Relaxed surfaces of MgTe (P63/mmc)

Miller indices refer to the conventional cell with roughly a = 4.2 Å, c = 13.7 Å. A slab's termination, or an adsorbate's site, needn't be the most stable one. Unless it was free, the lattice is the bulk crystal's, which may come from another functional.

A (10-14) slab (20 Mg and 20 Te atoms), relaxed in r2SCAN+rVV10:
40
Lattice="4.1921 0 0 0 19.9424 0 0 0 25.9318" pbc="T T F"
Te 0 0.396 7.13
Mg 2.096 2.238 7.695
Te 0 4.634 7.827
Te 0 14.619 7.947
Mg 0 17.523 7.953
Mg 2.096 6.619 8.423
Te 0 8.875 8.589
Mg 0 11.796 8.717
Te 2.096 17.895 9.747
Mg 2.096 14.909 9.913
Mg 0 0.122 10.03
Te 2.096 2.093 10.532
Te 2.096 11.978 10.547
Mg 0 4.143 10.704
Mg 2.096 9.062 10.783
Te 2.096 6.185 11.257
Te 0 15.168 12.176
Mg 2.096 17.209 12.577
Mg 0 12.299 12.666
Te 0 9.368 12.966
Te 0 19.339 12.966
Mg 0 6.436 13.265
Mg 2.096 1.526 13.354
Te 0 3.568 13.756
Te 2.096 12.551 14.675
Mg 2.096 9.673 15.149
Mg 0 14.592 15.228
Te 2.096 6.757 15.385
Te 2.096 16.642 15.399
Mg 0 18.614 15.902
Mg 2.096 3.827 16.018
Te 2.096 0.84 16.185
Mg 0 6.939 17.215
Te 0 9.86 17.343
Mg 2.096 12.117 17.509
Mg 0 1.213 17.979
Te 0 4.116 17.984
Te 0 14.101 18.105
Mg 2.096 16.497 18.237
Te 0 18.339 18.801
